Relaxed structures: P-3m1 MgAl2C2(10-11) on Pnma LaFeO3(001)

4 cells of MgAl2C2(10-11) on 2 of LaFeO3(001), with [01-1-1] along [010]; the film is strained by +4.6% and −4.6% in the plane and +0.5% along its normal. The learned potential PET-MAD placed the film on the substrate, for up to three pairs of terminations. DFT then relaxed up to 6 Å on each side of the interface, with the rest of the substrate held and the rest of the film rigid, and the same atoms of each slab alone.

The interface (56 Al, 56 C, 28 Fe, 28 La, 28 Mg and 84 O atoms), relaxed in r2SCAN+rVV10:
280
Lattice="0 7.8196 0 -11.0874 0 0 0 0 50.4" pbc="T T F"
O -9.261 0.042 6.73
O -3.718 0.042 6.73
O -9.265 3.869 6.732
O -3.721 3.869 6.732
O -5.777 5.865 7.367
O -0.233 5.865 7.367
La -8.239 1.959 7.625
La -2.695 1.959 7.625
La -8.332 5.869 7.65
La -2.788 5.869 7.65
Fe -10.872 3.975 7.727
Fe -5.328 3.975 7.727
Fe -10.87 7.759 7.727
Fe -5.327 7.759 7.727
O -5.654 1.954 7.784
O -0.111 1.954 7.784
O -7.03 4.052 8.847
O -1.486 4.052 8.847
O -7.029 7.676 8.85
O -1.485 7.676 8.85
O -9.876 4.184 9.336
O -4.332 4.184 9.336
O -9.874 7.539 9.335
O -4.33 7.539 9.335
O -8.424 1.955 10.028
O -2.88 1.955 10.028
Fe -8.294 0.019 10.421
Fe -2.75 0.019 10.421
La -10.974 1.956 10.393
La -5.43 1.956 10.393
Fe -8.293 3.892 10.422
Fe -2.75 3.892 10.422
La -5.707 5.865 10.374
La -0.163 5.865 10.374
O -8.179 5.864 10.748
O -2.636 5.864 10.748
O -6.76 0.311 11.635
O -1.216 0.311 11.635
O -6.761 3.598 11.635
O -1.217 3.598 11.635
O -9.519 0.311 11.96
O -3.975 0.311 11.96
O -9.519 3.599 11.96
O -3.975 3.599 11.96
O -11.01 5.865 12.752
O -5.466 5.865 12.752
La -8.15 1.955 13.131
La -2.606 1.955 13.131
Fe -5.544 0 13.166
Fe 0 0 13.166
Fe -5.544 3.91 13.166
Fe 0 3.91 13.166
La -8.481 5.865 13.201
La -2.938 5.865 13.201
O -5.622 1.955 13.579
O -0.078 1.955 13.579
O -7.112 4.221 14.371
O -1.568 4.221 14.371
O -7.112 7.508 14.371
O -1.568 7.508 14.371
O -9.884 4.221 14.727
O -4.34 4.221 14.727
O -9.884 7.508 14.727
O -4.34 7.508 14.727
O -8.393 1.955 15.519
O -2.85 1.955 15.519
Fe -8.316 0 15.932
Fe -2.772 0 15.932
Fe -8.316 3.91 15.932
Fe -2.772 3.91 15.932
La -5.71 5.865 15.897
La -0.166 5.865 15.897
La -10.922 1.955 15.968
La -5.378 1.955 15.968
O -8.238 5.865 16.346
O -2.694 5.865 16.346
O -6.747 0.311 17.138
O -1.204 0.311 17.138
O -6.747 3.599 17.138
O -1.204 3.599 17.138
O -9.519 0.311 17.494
O -3.975 0.311 17.494
O -9.519 3.599 17.494
O -3.975 3.599 17.494
O -11.01 5.865 18.286
O -5.466 5.865 18.286
Fe -5.544 0 18.699
Fe 0 0 18.699
La -8.15 1.955 18.664
La -2.606 1.955 18.664
Fe -5.544 3.91 18.699
Fe 0 3.91 18.699
La -8.481 5.865 18.734
La -2.938 5.865 18.734
O -5.622 1.955 19.112
O -0.078 1.955 19.112
O -7.112 4.221 19.905
O -1.568 4.221 19.905
O -7.112 7.508 19.905
O -1.568 7.508 19.905
O -9.872 7.453 20.247
O -4.323 7.478 20.232
O -9.894 4.24 20.303
O -4.329 4.249 20.253
O -8.438 1.954 21.138
O -2.869 1.953 21.092
Fe -2.752 3.921 21.442
La -5.37 1.917 21.461
La -10.929 2.036 21.524
Fe -8.319 3.923 21.522
La -5.648 5.867 21.481
La -0.13 5.862 21.51
Fe -8.33 7.792 21.457
Fe -2.758 7.792 21.475
O -8.16 5.843 21.893
O -2.619 5.875 21.885
O -6.723 0.273 22.63
O -1.138 0.333 22.605
O -6.671 3.592 22.56
O -1.212 3.66 22.623
O -4.105 0.258 22.934
O -9.563 0.098 23.02
O -4.019 3.681 23.033
O -9.579 3.724 23.167
La -2.645 1.951 24.014
O -5.242 5.82 24.107
La -8.12 1.847 24.154
Fe -5.649 3.928 24.167
Fe -5.553 7.729 24.241
Fe -0.098 0.125 24.338
La -2.653 5.589 24.277
La -8.562 5.951 24.254
O -11.081 5.882 24.637
O -5.401 1.985 24.729
Fe -10.863 3.667 24.933
O -10.514 1.766 25.008
O -7.426 4.024 25.01
O -2.143 7.755 25.012
O -7.26 7.635 25.162
O -1.677 3.684 25.278
Al -5.454 1.905 26.544
Al -0.037 5.857 26.519
Al -8.068 3.85 26.669
Al -2.655 7.738 26.704
C -10.116 4.11 26.92
Mg -10.375 1.634 27.054
Mg -7.197 7.571 27.15
C -4.614 0.178 27.177
C -7.335 2.128 27.238
Mg -1.993 3.66 27.232
C -1.882 6.009 27.277
Mg -4.631 5.633 27.438
C -4.382 3.387 27.545
C -10.01 7.27 27.475
C -1.629 1.414 27.689
C -7.139 5.34 27.695
Al -3.496 1.734 28.25
Al -9.016 5.721 28.162
Al -6.229 3.649 28.294
Al -0.731 7.566 28.292
Al -7.842 1.746 29.097
Al -10.569 3.749 29.052
Al -2.26 5.674 29.176
Al -5.047 7.68 29.163
C -9.688 2.124 29.826
C -4.136 6.029 29.848
C -6.92 0.162 29.867
C -1.34 4.06 29.852
Mg -1.238 1.776 29.952
Mg -4.043 3.702 30.041
Mg -6.847 5.677 29.962
Mg -9.59 7.622 30.006
C -9.446 5.291 30.1
C -3.916 1.394 30.187
C -6.633 3.365 30.224
C -1.087 7.256 30.229
Al -5.799 1.689 30.832
Al -8.542 3.639 30.794
Al -0.216 5.576 30.818
Al -2.988 7.563 30.822
Al -10.074 1.806 31.783
Al -1.744 3.746 31.792
Al -4.533 5.714 31.787
Al -7.296 7.66 31.798
C -9.19 0.149 32.467
C -0.874 2.103 32.467
C -3.646 4.058 32.467
C -6.418 6.013 32.467
Mg -3.503 1.74 32.623
Mg -6.275 3.695 32.623
Mg -9.046 5.65 32.623
Mg -0.731 7.605 32.623
C -6.133 1.378 32.779
C -8.905 3.333 32.779
C -0.59 5.288 32.779
C -3.361 7.243 32.779
Al -8.021 1.683 33.444
Al -10.793 3.638 33.444
Al -2.477 5.592 33.444
Al -5.249 7.547 33.444
Al -1.221 1.779 34.416
Al -3.993 3.734 34.416
Al -6.765 5.689 34.416
Al -9.537 7.644 34.416
C -0.336 0.13 35.081
C -3.108 2.084 35.081
C -5.88 4.039 35.081
C -8.652 5.994 35.081
Mg -5.737 1.721 35.237
Mg -8.508 3.676 35.237
Mg -0.193 5.631 35.237
Mg -2.965 7.586 35.237
C -8.367 1.359 35.393
C -0.051 3.314 35.393
C -2.823 5.269 35.393
C -5.595 7.224 35.393
Al -10.254 1.664 36.059
Al -1.939 3.619 36.059
Al -4.711 5.573 36.059
Al -7.482 7.528 36.059
Al -3.455 1.76 37.03
Al -6.227 3.715 37.03
Al -8.999 5.67 37.03
Al -0.683 7.625 37.03
C -2.57 0.111 37.696
C -5.342 2.065 37.696
C -8.114 4.02 37.696
C -10.886 5.975 37.696
Mg -7.97 1.702 37.852
Mg -10.742 3.657 37.852
Mg -2.427 5.612 37.852
Mg -5.198 7.567 37.852
C -10.601 1.34 38.008
C -2.285 3.295 38.008
C -5.057 5.25 38.008
C -7.829 7.205 38.008
Al -1.401 1.645 38.673
Al -4.173 3.599 38.673
Al -6.944 5.554 38.673
Al -9.716 7.509 38.673
Al -5.7 1.761 39.643
Al -8.472 3.716 39.643
Al -0.156 5.671 39.643
Al -2.928 7.625 39.643
C -4.816 0.101 40.277
C -7.587 2.056 40.277
C -10.359 4.011 40.277
C -2.044 5.965 40.277
Mg -10.204 1.697 40.44
Mg -1.888 3.652 40.44
Mg -4.66 5.607 40.44
Mg -7.432 7.562 40.44
C -1.782 1.347 40.633
C -4.554 3.302 40.633
C -7.325 5.257 40.633
C -10.097 7.212 40.633
Al -3.667 1.659 41.313
Al -6.439 3.614 41.313
Al -9.211 5.569 41.313
Al -0.895 7.524 41.313
Al -7.984 1.702 42.215
Al -10.755 3.657 42.215
Al -2.44 5.612 42.215
Al -5.212 7.567 42.215
C -7.037 0.116 42.915
C -9.809 2.071 42.915
C -1.493 4.026 42.915
C -4.265 5.981 42.915
Mg -1.351 1.785 43.158
Mg -4.123 3.74 43.158
Mg -6.895 5.695 43.158
Mg -9.667 7.65 43.158
C -4.051 1.359 43.284
C -6.822 3.314 43.284
C -9.594 5.269 43.284
C -1.279 7.224 43.284
Al -5.96 1.611 43.73
Al -8.732 3.566 43.73
Al -0.416 5.521 43.73
Al -3.188 7.476 43.73

The strained slab of P-3m1 MgAl2C2(10-11) alone (56 Al, 56 C and 28 Mg atoms), relaxed in r2SCAN+rVV10:
140
Lattice="0 7.8196 0 -11.0874 0 0 0 0 30.24" pbc="T T F"
Al -5.481 1.828 6.615
Al -8.251 3.783 6.615
Al -11.024 5.737 6.615
Al -2.709 7.692 6.615
C -4.614 0.13 7.07
C -7.386 2.085 7.07
C -10.156 4.04 7.07
C -1.842 5.995 7.069
Mg -10.151 1.667 7.206
Mg -1.842 3.622 7.205
Mg -4.612 5.577 7.206
Mg -7.381 7.532 7.207
C -1.631 1.372 7.442
C -4.402 3.326 7.442
C -7.173 5.282 7.443
C -9.945 7.236 7.442
Al -3.467 1.723 8.133
Al -6.238 3.678 8.134
Al -9.01 5.633 8.134
Al -0.694 7.588 8.133
Al -7.791 1.784 9.044
Al -10.563 3.739 9.043
Al -2.247 5.694 9.043
Al -5.019 7.648 9.044
C -6.9 0.14 9.724
C -9.672 2.095 9.724
C -1.357 4.05 9.724
C -4.128 6.005 9.724
Mg -1.241 1.743 9.911
Mg -4.011 3.698 9.912
Mg -6.785 5.653 9.912
Mg -9.557 7.608 9.911
C -3.873 1.382 10.069
C -6.645 3.336 10.069
C -9.417 5.291 10.068
C -1.101 7.246 10.068
Al -5.757 1.679 10.711
Al -8.53 3.633 10.711
Al -0.214 5.588 10.711
Al -2.985 7.543 10.711
Al -10.049 1.796 11.684
Al -1.733 3.751 11.684
Al -4.505 5.706 11.684
Al -7.277 7.661 11.684
C -9.172 0.144 12.35
C -0.856 2.099 12.35
C -3.628 4.054 12.35
C -6.4 6.008 12.35
Mg -3.485 1.736 12.506
Mg -6.257 3.69 12.506
Mg -9.028 5.645 12.506
Mg -0.713 7.6 12.506
C -6.115 1.373 12.662
C -8.887 3.328 12.662
C -0.572 5.283 12.662
C -3.343 7.238 12.662
Al -8.003 1.678 13.327
Al -10.774 3.633 13.327
Al -2.459 5.588 13.327
Al -5.231 7.543 13.327
Al -1.203 1.775 14.299
Al -3.975 3.729 14.299
Al -6.747 5.684 14.299
Al -9.519 7.639 14.299
C -0.318 0.125 14.965
C -3.09 2.08 14.965
C -5.862 4.035 14.965
C -8.634 5.989 14.965
Mg -5.719 1.716 15.121
Mg -8.49 3.671 15.121
Mg -0.175 5.626 15.121
Mg -2.947 7.581 15.121
C -8.349 1.354 15.276
C -0.034 3.309 15.276
C -2.805 5.264 15.276
C -5.577 7.219 15.276
Al -10.236 1.659 15.942
Al -1.921 3.614 15.942
Al -4.693 5.569 15.942
Al -7.465 7.524 15.942
Al -3.437 1.756 16.913
Al -6.209 3.71 16.913
Al -8.981 5.665 16.913
Al -0.665 7.62 16.913
C -2.552 0.106 17.579
C -5.324 2.061 17.579
C -8.096 4.016 17.579
C -10.867 5.97 17.579
Mg -7.952 1.697 17.735
Mg -10.724 3.652 17.735
Mg -2.409 5.607 17.735
Mg -5.18 7.562 17.735
C -10.583 1.335 17.891
C -2.267 3.29 17.891
C -5.039 5.245 17.891
C -7.811 7.2 17.891
Al -1.383 1.64 18.556
Al -4.154 3.595 18.556
Al -6.926 5.549 18.556
Al -9.698 7.504 18.556
Al -5.682 1.756 19.526
Al -8.454 3.711 19.526
Al -0.138 5.666 19.526
Al -2.91 7.621 19.526
C -4.798 0.096 20.16
C -7.569 2.051 20.16
C -10.341 4.006 20.16
C -2.026 5.961 20.16
Mg -10.186 1.693 20.323
Mg -1.87 3.647 20.323
Mg -4.642 5.602 20.323
Mg -7.414 7.557 20.323
C -1.764 1.342 20.516
C -4.536 3.297 20.516
C -7.308 5.252 20.516
C -10.079 7.207 20.516
Al -3.649 1.654 21.196
Al -6.421 3.609 21.196
Al -9.193 5.564 21.196
Al -0.878 7.519 21.196
Al -7.965 1.698 22.098
Al -10.737 3.652 22.098
Al -2.422 5.607 22.098
Al -5.194 7.562 22.098
C -7.019 0.112 22.798
C -9.791 2.067 22.798
C -1.475 4.021 22.798
C -4.247 5.976 22.798
Mg -1.333 1.78 23.041
Mg -4.105 3.735 23.041
Mg -6.877 5.69 23.041
Mg -9.649 7.645 23.041
C -4.033 1.354 23.167
C -6.804 3.309 23.167
C -9.576 5.264 23.167
C -1.261 7.219 23.167
Al -5.942 1.607 23.613
Al -8.714 3.562 23.613
Al -0.398 5.516 23.613
Al -3.17 7.471 23.613

The interface (56 Al, 56 C, 28 Fe, 28 La, 28 Mg and 84 O atoms), relaxed in r2SCAN+rVV10:
280
Lattice="0 7.8196 0 -11.0874 0 0 0 0 50.4" pbc="T T F"
O -9.449 3.984 6.507
O -3.905 3.984 6.507
O -7.617 0.191 6.563
O -2.073 0.191 6.563
O -10.916 6.158 7.202
O -5.372 6.158 7.202
Fe -5.984 0.065 7.5
Fe -0.44 0.065 7.5
La -8.454 2.163 7.532
La -2.91 2.163 7.532
La -8.495 6.061 7.549
La -2.952 6.061 7.549
Fe -10.928 4.191 7.553
Fe -5.384 4.191 7.553
O -10.936 1.814 7.734
O -5.392 1.814 7.734
O -7.061 4.156 8.318
O -1.518 4.156 8.318
O -6.84 7.572 9.146
O -1.297 7.572 9.146
O -9.899 4.14 9.213
O -4.355 4.14 9.213
O -9.646 7.563 9.152
O -4.102 7.563 9.152
O -8.301 2.03 9.957
O -2.757 2.03 9.957
La -10.975 1.878 10.278
La -5.431 1.878 10.278
La -5.595 5.917 10.33
La -0.052 5.917 10.33
Fe -8.265 0.026 10.395
Fe -2.721 0.026 10.395
Fe -8.343 3.903 10.438
Fe -2.8 3.903 10.438
O -8.176 5.798 10.725
O -2.632 5.798 10.725
O -6.707 3.604 11.509
O -1.163 3.604 11.509
O -6.788 0.326 11.674
O -1.244 0.326 11.674
O -9.519 0.311 11.916
O -3.975 0.311 11.916
O -9.519 3.599 11.916
O -3.975 3.599 11.916
O -11.01 5.865 12.708
O -5.466 5.865 12.708
Fe -5.544 0 13.122
Fe 0 0 13.122
La -8.15 1.955 13.087
La -2.606 1.955 13.087
Fe -5.544 3.91 13.122
Fe 0 3.91 13.122
La -8.481 5.865 13.157
La -2.938 5.865 13.157
O -5.622 1.955 13.535
O -0.078 1.955 13.535
O -7.112 4.221 14.327
O -1.568 4.221 14.327
O -7.112 7.508 14.327
O -1.568 7.508 14.327
O -9.884 4.221 14.683
O -4.34 4.221 14.683
O -9.884 7.508 14.683
O -4.34 7.508 14.683
O -8.393 1.955 15.475
O -2.85 1.955 15.475
Fe -8.316 0 15.888
Fe -2.772 0 15.888
La -10.922 1.955 15.924
La -5.378 1.955 15.924
Fe -8.316 3.91 15.888
Fe -2.772 3.91 15.888
La -5.71 5.865 15.853
La -0.166 5.865 15.853
O -8.238 5.865 16.302
O -2.694 5.865 16.302
O -6.747 0.311 17.094
O -1.204 0.311 17.094
O -6.747 3.599 17.094
O -1.204 3.599 17.094
O -9.519 0.311 17.45
O -3.975 0.311 17.45
O -9.519 3.599 17.45
O -3.975 3.599 17.45
O -11.01 5.865 18.242
O -5.466 5.865 18.242
La -8.15 1.955 18.62
La -2.606 1.955 18.62
Fe -5.544 0 18.655
Fe 0 0 18.655
Fe -5.544 3.91 18.655
Fe 0 3.91 18.655
La -8.481 5.865 18.69
La -2.938 5.865 18.69
O -5.622 1.955 19.069
O -0.078 1.955 19.069
O -7.112 4.221 19.861
O -1.568 4.221 19.861
O -7.112 7.508 19.861
O -1.568 7.508 19.861
O -4.317 7.448 20.143
O -9.875 7.452 20.155
O -9.947 4.224 20.332
O -4.389 4.224 20.296
O -2.91 1.987 20.989
O -8.453 1.966 21.086
Fe -8.271 3.892 21.325
Fe -2.801 -0.001 21.396
Fe -2.715 3.909 21.382
Fe -8.351 7.801 21.431
La -5.428 1.996 21.464
La -5.651 5.915 21.47
La -10.978 2.03 21.553
La -0.097 6.058 21.573
O -8.261 5.804 21.722
O -2.737 5.854 21.884
O -1.303 0.339 22.601
O -6.803 3.637 22.598
O -1.282 3.646 22.636
O -6.817 0.221 22.715
O -4.194 0.389 22.718
O -9.66 0.085 22.829
O -4.025 3.505 23.326
O -9.753 3.606 23.55
La -8.302 5.656 24.033
O -5.632 5.862 23.994
La -8.239 1.724 24.136
La -2.5 1.735 24.113
La -2.642 5.426 24.243
Fe -5.293 7.727 24.202
Fe -5.668 3.77 24.335
O -5.78 1.665 24.904
O -0.154 5.991 24.945
O -3.414 7.547 25.038
Fe -10.884 3.454 25.196
O -7.491 3.845 25.204
O -10.6 1.572 25.38
O -1.718 3.582 25.402
O -8.374 7.475 25.439
Fe -10.276 7.559 25.672
Al -5.895 1.753 26.713
Al -0.473 5.578 26.709
Al -8.33 3.78 26.777
Al -3.277 7.554 26.804
C -10.391 4.015 27.183
Mg -2.496 3.469 27.273
Mg -7.514 7.424 27.291
C -5.156 0.017 27.445
C -7.781 2.008 27.448
C -2.314 5.879 27.361
Mg -10.289 1.687 27.487
Mg -5.115 5.481 27.592
C -10.439 7.15 27.62
C -2.177 1.254 27.696
C -4.818 3.24 27.703
C -7.489 5.231 27.889
Al -9.383 5.56 28.325
Al -1.211 7.496 28.319
Al -3.983 1.571 28.409
Al -6.631 3.508 28.504
Al -8.177 1.619 29.343
Al -10.977 3.658 29.265
Al -2.661 5.553 29.29
Al -5.473 7.521 29.381
C -10.086 1.994 29.969
C -1.753 3.942 30.017
C -4.521 5.89 30.03
C -7.313 0.026 30.087
Mg -1.702 1.654 30.07
Mg -4.399 3.581 30.215
Mg -7.245 5.552 30.164
Mg -10.047 7.494 30.172
C -9.857 5.179 30.27
C -1.488 7.149 30.313
C -4.294 1.275 30.376
C -7.041 3.224 30.421
Al -6.173 1.563 31.031
Al -8.946 3.524 30.974
Al -0.642 5.472 30.98
Al -3.379 7.427 30.985
Al -10.483 1.682 31.949
Al -2.144 3.624 31.967
Al -4.928 5.59 31.965
Al -7.703 7.541 31.987
C -9.591 0.03 32.643
C -1.275 1.984 32.643
C -4.047 3.939 32.643
C -6.819 5.894 32.643
Mg -3.904 1.621 32.799
Mg -6.676 3.576 32.799
Mg -9.447 5.531 32.799
Mg -1.132 7.486 32.799
C -6.534 1.259 32.955
C -9.306 3.214 32.955
C -0.991 5.169 32.955
C -3.762 7.124 32.955
Al -8.422 1.564 33.62
Al -0.106 3.519 33.62
Al -2.878 5.473 33.62
Al -5.65 7.428 33.62
Al -1.622 1.66 34.592
Al -4.394 3.615 34.592
Al -7.166 5.57 34.592
Al -9.938 7.525 34.592
C -0.737 0.011 35.257
C -3.509 1.966 35.257
C -6.281 3.92 35.257
C -9.053 5.875 35.257
Mg -6.138 1.602 35.413
Mg -8.909 3.557 35.413
Mg -0.594 5.512 35.413
Mg -3.366 7.467 35.413
C -8.768 1.24 35.569
C -0.452 3.195 35.569
C -3.224 5.15 35.569
C -5.996 7.105 35.569
Al -10.655 1.545 36.235
Al -2.34 3.499 36.235
Al -5.112 5.454 36.235
Al -7.883 7.409 36.235
Al -3.856 1.641 37.206
Al -6.628 3.596 37.206
Al -9.4 5.551 37.206
Al -1.084 7.506 37.206
C -5.743 1.946 37.872
C -8.514 3.901 37.872
C -0.199 5.856 37.872
C -2.971 7.811 37.872
Mg -8.371 1.583 38.028
Mg -0.056 3.538 38.028
Mg -2.828 5.493 38.028
Mg -5.599 7.448 38.028
C -11.002 1.221 38.184
C -2.686 3.176 38.184
C -5.458 5.131 38.184
C -8.23 7.086 38.184
Al -1.802 1.526 38.849
Al -4.574 3.48 38.849
Al -7.345 5.435 38.849
Al -10.117 7.39 38.849
Al -6.101 1.642 39.819
Al -8.873 3.597 39.819
Al -0.557 5.552 39.819
Al -3.329 7.506 39.819
C -7.988 1.937 40.453
C -10.76 3.892 40.453
C -2.445 5.846 40.453
C -5.216 7.801 40.453
Mg -10.605 1.578 40.616
Mg -2.289 3.533 40.616
Mg -5.061 5.488 40.616
Mg -7.833 7.443 40.616
C -2.183 1.228 40.808
C -4.955 3.183 40.808
C -7.726 5.138 40.808
C -10.498 7.093 40.808
Al -4.068 1.54 41.489
Al -6.84 3.495 41.489
Al -9.612 5.45 41.489
Al -1.296 7.405 41.489
Al -8.384 1.583 42.39
Al -0.069 3.538 42.39
Al -2.841 5.493 42.39
Al -5.613 7.448 42.39
C -10.21 1.952 43.091
C -1.894 3.907 43.091
C -4.666 5.862 43.091
C -7.438 7.817 43.091
Mg -1.752 1.666 43.334
Mg -4.524 3.621 43.334
Mg -7.296 5.576 43.334
Mg -10.068 7.531 43.334
C -4.452 1.24 43.46
C -7.223 3.195 43.46
C -9.995 5.15 43.46
C -1.68 7.105 43.46
Al -6.361 1.492 43.906
Al -9.133 3.447 43.906
Al -0.817 5.402 43.906
Al -3.589 7.357 43.906
